Relaxed point defects in Ag2HgSiSeS3 (Cm)

Each is one defect in a periodic cell, named by the atoms that it adds and removes. Nearby atoms may have rearranged, and its site needn't be the most stable one. Unless it was free, the lattice is the bulk crystal's, which may come from another functional.

P in place of one S atom (Ag12Hg6PS17Se6Si6, charge -1), relaxed in r2SCAN:
48
Lattice="7.9988 -3.9465 -5.7992 -8.0841 3.9465 -5.8648 8.0415 7.8929 0.0328" pbc="T T T"
S 1.937 2.263 -10.145
S 5.967 6.17 -10.111
Si 1.844 3.97 -8.904
Hg 5.781 3.883 -8.769
Si 5.895 7.881 -8.832
Hg 2.05 -0.026 -8.502
S 0.114 3.957 -7.65
S 8.156 3.931 -7.61
S 4.163 7.918 -7.587
P 4.206 0.006 -7.424
Se -4.456 3.949 -7.387
Se 3.564 4.019 -7.376
Se 7.649 7.879 -7.374
Se 7.637 -0.006 -7.341
Se 11.606 3.897 -7.344
Se -0.423 7.909 -7.345
Ag 0.091 2.157 -5.88
Ag 0.075 5.702 -5.856
Ag 8.085 -2.175 -5.799
Ag 4.091 -1.788 -5.833
Ag 4.101 1.812 -5.846
Ag 12.105 1.766 -5.776
Ag 8.068 2.164 -5.818
Ag 8.098 5.725 -5.823
Ag -3.995 6.12 -5.804
Ag 4.1 6.151 -5.798
Ag 4.057 9.676 -5.766
Ag 0.025 10.101 -5.819
S -1.968 2.254 -4.371
S -1.983 5.64 -4.36
S 6.023 -2.263 -4.292
S 2.029 1.712 -4.308
S 10.032 1.757 -4.29
S 6.029 2.266 -4.28
S 6.054 5.672 -4.275
S 2.019 6.143 -4.324
S 10.052 6.177 -4.27
S 1.972 9.573 -4.324
Si 1.883 7.87 -3.07
Si 1.895 0.002 -3.035
Si -2.142 3.944 -3.031
Si 5.937 3.963 -2.996
Hg 5.832 -0.007 -2.948
Hg 1.844 3.935 -2.914
Hg 9.886 3.96 -2.883
Hg 5.818 7.964 -2.948
S 0.156 0.005 -1.801
S 4.207 3.933 -1.755

P in place of one S atom (Ag12Hg6PS17Se6Si6, charge +1), loosely relaxed in r2SCAN:
48
Lattice="7.9988 -3.9465 -5.7992 -8.0841 3.9465 -5.8648 8.0415 7.8929 0.0328" pbc="T T T"
S 1.941 2.24 -10.134
S 6.017 6.178 -10.016
Hg 1.831 0.027 -8.755
Si 1.879 3.928 -8.832
Hg 5.938 3.915 -8.658
Si 5.876 7.893 -8.742
Hg 1.785 7.866 -8.632
P 4.007 -0.709 -7.706
S 8.319 3.928 -7.568
Se 11.816 4.78 -7.625
S 0.195 4.041 -7.532
S 4.135 7.851 -7.514
Se 7.501 0.03 -7.36
Se 3.653 3.685 -7.333
Se -4.419 3.982 -7.334
Se -0.5 7.797 -7.342
Se 7.643 7.879 -7.29
Ag 3.887 1.287 -6.105
Ag -0.273 10.101 -6.066
Ag 0.357 2.145 -5.915
Ag 4.052 5.898 -5.935
Ag -4.021 6.248 -5.924
Ag 8.057 -2.05 -5.773
Ag 8.117 5.71 -5.819
Ag 4.008 9.694 -5.786
Ag 8.056 2.183 -5.698
Ag 0.059 5.723 -5.571
Ag 12.208 1.454 -5.523
Ag 4.134 -1.426 -5.328
S -1.867 2.182 -4.592
S 1.774 9.699 -4.578
S 5.891 2.259 -4.355
S 6.031 5.614 -4.355
S -2.167 5.563 -4.287
S 2.146 1.745 -4.243
S 10.074 1.712 -4.223
S 9.968 6.178 -4.155
S 2.151 6.282 -4.242
S 6.121 -2.214 -4.135
Si -2.132 3.735 -3.172
Hg 6.082 7.857 -3.242
Si 1.881 8.118 -3.207
Si 1.924 0.04 -2.968
Si 5.894 3.933 -3.026
Hg 1.746 3.993 -2.895
Hg 5.922 0.131 -2.824
S 0.167 0.153 -1.774
S 4.146 4.124 -1.798

P in place of one S atom (Ag12Hg6PS17Se6Si6, atomic moments summing to 0.7 μB), relaxed in r2SCAN:
48
Lattice="7.9988 -3.9465 -5.7992 -8.0841 3.9465 -5.8648 8.0415 7.8929 0.0328" pbc="T T T"
P 1.943 2.26 -10.268
S 5.985 6.192 -10.13
Hg 1.738 0.232 -8.926
Si 1.858 3.975 -8.853
Si 5.912 7.874 -8.808
Hg 5.848 3.993 -8.712
S 4.135 -0.055 -7.604
S 8.186 3.914 -7.563
S 0.139 3.973 -7.576
S 4.157 7.903 -7.595
Se 7.627 0.003 -7.364
Se -4.43 3.91 -7.401
Se -0.422 7.905 -7.372
Se 3.606 3.94 -7.347
Se 11.648 3.931 -7.307
Se 7.637 7.817 -7.315
Ag 4.076 1.737 -5.852
Ag 0.043 2.12 -5.869
Ag 8.092 -2.17 -5.808
Ag 4.154 -1.78 -5.792
Ag 12.095 1.745 -5.779
Ag 8.098 2.135 -5.778
Ag 8.132 5.671 -5.765
Ag 0.006 5.756 -5.781
Ag -4.046 6.095 -5.825
Ag 4.073 6.12 -5.815
Ag 4.032 9.636 -5.772
Ag 0.076 10.067 -5.805
S 6.092 -2.239 -4.259
S 2.02 1.704 -4.328
S 10.057 1.752 -4.259
S -2.005 2.244 -4.345
S 6.024 2.24 -4.306
S -2.074 5.668 -4.312
S 6.042 5.654 -4.308
S 2.006 6.186 -4.313
S 10.098 6.185 -4.294
S 2.005 9.624 -4.25
Si 1.92 0 -3.048
Si -2.145 3.931 -3.039
Hg 1.859 3.936 -2.954
Si 5.934 3.948 -3.024
Si 1.91 7.896 -3.023
Hg 5.893 0.033 -2.89
Hg 9.887 3.972 -2.897
Hg 5.85 7.905 -2.936
S 0.183 -0.027 -1.805
S 4.21 3.927 -1.774

One Se vacancy (Ag16Hg8S24Se7Si8), relaxed in HSE06:
63
Lattice="-8.0163 -7.9206 -0.0258 0 -15.8412 0 -7.9419 0 11.7632" pbc="T T T"
Ag -7.911 -21.861 0.012
Ag -7.928 -17.668 -0.003
Ag -7.928 -14.015 -0.003
Ag -7.911 -9.821 0.012
Ag -4.089 -9.938 0.162
Ag -4.089 -5.903 0.162
S -2.088 -14.083 1.434
S -2.088 -1.758 1.434
S -6.015 -18.102 1.627
S -6.015 -13.58 1.627
S -1.953 -9.626 1.558
S -1.953 -6.215 1.558
S -6.072 -10.03 1.735
S -6.072 -5.811 1.735
Si -2.076 -15.841 2.612
Si -6.132 -19.862 2.848
Si -6.132 -11.82 2.848
Hg -2.206 -11.829 2.886
Si -2.052 -7.921 2.878
Hg -2.206 -4.013 2.886
Hg -5.959 -15.841 3.005
Hg -7.585 -7.921 3.119
S -3.805 -7.921 3.997
S -7.887 -19.894 4.095
S -3.551 -15.841 4.129
S -7.887 -11.789 4.095
Se -8.25 -15.841 4.292
Se -4.377 -11.869 4.339
Se -4.377 -3.972 4.339
Ag -8.009 -18.019 5.838
Ag -11.814 -17.548 5.783
Ag -11.814 -14.134 5.783
Ag -8.009 -13.663 5.838
Ag -11.945 -21.909 5.874
Ag -11.945 -9.774 5.874
Ag -7.791 -10.316 6.077
Ag -7.791 -5.525 6.077
S -5.988 -14.135 7.411
S -9.94 -10.149 7.418
S -9.94 -5.693 7.418
S -5.988 -1.706 7.411
S -9.973 -18.084 7.48
S -9.973 -13.598 7.48
S -5.844 -9.631 7.452
S -5.844 -6.21 7.452
Si -10.022 -19.823 8.715
Si -6.038 -15.841 8.702
Si -10.022 -11.86 8.715
Si -6.006 -7.921 8.724
Hg -5.973 -11.913 8.796
Hg -10.034 -7.921 8.814
Hg -5.973 -3.928 8.796
Hg -9.997 -15.841 8.87
S -11.722 -19.932 10.005
S -7.709 -15.841 10.034
S -11.722 -11.75 10.005
S -7.722 -7.921 9.985
Se -12.286 -7.921 10.141
Se -12.277 -15.841 10.19
Se -8.233 -11.856 10.153
Se -8.233 -3.985 10.153
Ag -12.064 -18.061 11.679
Ag -12.064 -13.621 11.679
